Relaxed crystal structures

(NH4)4P4O12 (Cmce), relaxed in r2SCAN+rVV10:
{"group": "Cmce", "cell": {"a": 10.296, "b": 10.657, "c": 12.607}, "sites": [["N", "8e", 0.25, 0.2301, 0.25], ["N", "8f", 0, 0.1805, 0.5446], ["H", "8f", 0, 0.1274, 0.6128], ["H", "8f", 0, 0.2728, 0.5696], ["H", "16g", 0.0818, 0.1593, 0.5001], ["H", "16g", 0.1672, 0.216, 0.7487], ["H", "16g", 0.2464, 0.1739, 0.3172], ["P", "8d", 0.2148, 0, 0], ["P", "8f", 0, 0.0385, 0.8521], ["O", "8f", 0, 0.0994, 0.161], ["O", "8f", 0, 0.1258, 0.7599], ["O", "16g", 0.1197, 0.083, 0.9269], ["O", "16g", 0.2113, 0.09, 0.4328]]}

ScZrO2N (Ibca), relaxed in r2SCAN+rVV10:
{"group": "Ibca", "cell": {"a": 9.976, "b": 10.031, "c": 9.958}, "sites": [["Sc", "8b", 0.25, 0.25, 0.25], ["Zr", "8c", 0.9639, 0, 0.25], ["Sc", "8d", 0.25, 0.9628, 0], ["Zr", "8e", 0, 0.25, 0.9763], ["N", "16f", 0.3902, 0.1486, 0.3805], ["O", "16f", 0.3816, 0.3932, 0.1582], ["O", "16f", 0.1516, 0.3758, 0.3963]]}

Sc3ZrO5N (I212121), relaxed in r2SCAN+rVV10:
{"group": "I2_12_12_1", "cell": {"a": 9.902, "b": 9.928, "c": 9.88}, "sites": [["Sc", "8d", 0.2516, 0.247, 0.2504], ["Zr", "4a", 0.4642, 0, 0.25], ["Sc", "4a", 0.9635, 0, 0.25], ["Sc", "4b", 0.25, 0.9632, 0], ["Sc", "4b", 0.25, 0.464, 0], ["Zr", "4c", 0, 0.25, 0.4706], ["Sc", "4c", 0, 0.25, 0.9692], ["N", "8d", 0.3903, 0.1507, 0.3805], ["O", "8d", 0.6086, 0.8483, 0.6183], ["O", "8d", 0.3797, 0.3937, 0.1533], ["O", "8d", 0.6169, 0.609, 0.8402], ["O", "8d", 0.1532, 0.3805, 0.3929], ["O", "8d", 0.8473, 0.6238, 0.6046]]}

Be7C2N2 (Fd-3m), relaxed in r2SCAN+rVV10:
{"group": "Fd-3m", "origin": 2, "cell": {"a": 8.384}, "sites": [["N", "16c", 0, 0, 0], ["C", "16d", 0.5, 0.5, 0.5], ["Be", "48f", 0.3589, 0.125, 0.125], ["Be", "8b", 0.375, 0.375, 0.375]]}

Be7C2N2 (P-4m2), relaxed in r2SCAN+rVV10:
{"group": "P-4m2", "cell": {"a": 2.979, "c": 8.405}, "sites": [["Be", "1a", 0, 0, 0], ["N", "2g", 0, 0.5, 0.1319], ["Be", "2e", 0, 0, 0.2519], ["Be", "2f", 0.5, 0.5, 0.232], ["C", "2g", 0, 0.5, 0.6289], ["Be", "1d", 0, 0, 0.5], ["Be", "1c", 0.5, 0.5, 0.5]]}

Be7O4N2 (P63/mmc), relaxed in r2SCAN+rVV10:
{"group": "P6_3/mmc", "cell": {"a": 2.748, "c": 27.228}, "sites": [["N", "2a", 0, 0, 0], ["Be", "4f", "1/3", "2/3", 0.0277], ["O", "4f", "1/3", "2/3", 0.0873], ["Be", "4e", 0, 0, 0.1066], ["O", "4e", 0, 0, 0.1667], ["Be", "4f", "1/3", "2/3", 0.1872], ["N", "2c", "1/3", "2/3", 0.25], ["Be", "2b", 0, 0, 0.25]]}

MgBe8C3N2 (P-3m1), relaxed in r2SCAN+rVV10:
{"group": "P-3m1", "cell": {"a": 3.011, "c": 12.526}, "sites": [["Mg", "1a", 0, 0, 0], ["N", "2d", "1/3", "2/3", 0.1108], ["Be", "2d", "2/3", "1/3", 0.1496], ["Be", "2d", "1/3", "2/3", 0.2506], ["C", "2d", "2/3", "1/3", 0.3001], ["Be", "2c", 0, 0, 0.35], ["Be", "2d", "2/3", "1/3", 0.4503], ["C", "1b", 0, 0, 0.5]]}

MgBe8C3N2 (P-3m1), relaxed in r2SCAN+rVV10:
{"group": "P-3m1", "cell": {"a": 3.012, "c": 25.046}, "sites": [["Be", "2d", "2/3", "1/3", 0.0253], ["N", "2d", "1/3", "2/3", 0.0446], ["Mg", "2c", 0, 0, 0.1001], ["N", "2d", "2/3", "1/3", 0.1554], ["Be", "2d", "1/3", "2/3", 0.1749], ["Be", "2d", "2/3", "1/3", 0.2254], ["C", "2d", "1/3", "2/3", 0.2501], ["Be", "2c", 0, 0, 0.2751], ["Be", "2d", "1/3", "2/3", 0.3252], ["C", "2c", 0, 0, 0.3501], ["Be", "2d", "2/3", "1/3", 0.375], ["Be", "2c", 0, 0, 0.4252], ["C", "2d", "2/3", "1/3", 0.45], ["Be", "2d", "1/3", "2/3", 0.4749]]}

MgBe8C3N2 (I-4m2), relaxed in r2SCAN+rVV10:
{"group": "I-4m2", "cell": {"a": 3.039, "c": 22.413}, "sites": [["Mg", "2a", 0, 0, 0], ["N", "4f", 0, 0.5, 0.0652], ["Be", "4e", 0, 0, 0.1082], ["Be", "4e", 0, 0, 0.6022], ["C", "4f", 0, 0.5, 0.6536], ["Be", "4e", 0, 0, 0.2027], ["Be", "4e", 0, 0, 0.7008], ["C", "2c", 0, 0.5, 0.25]]}
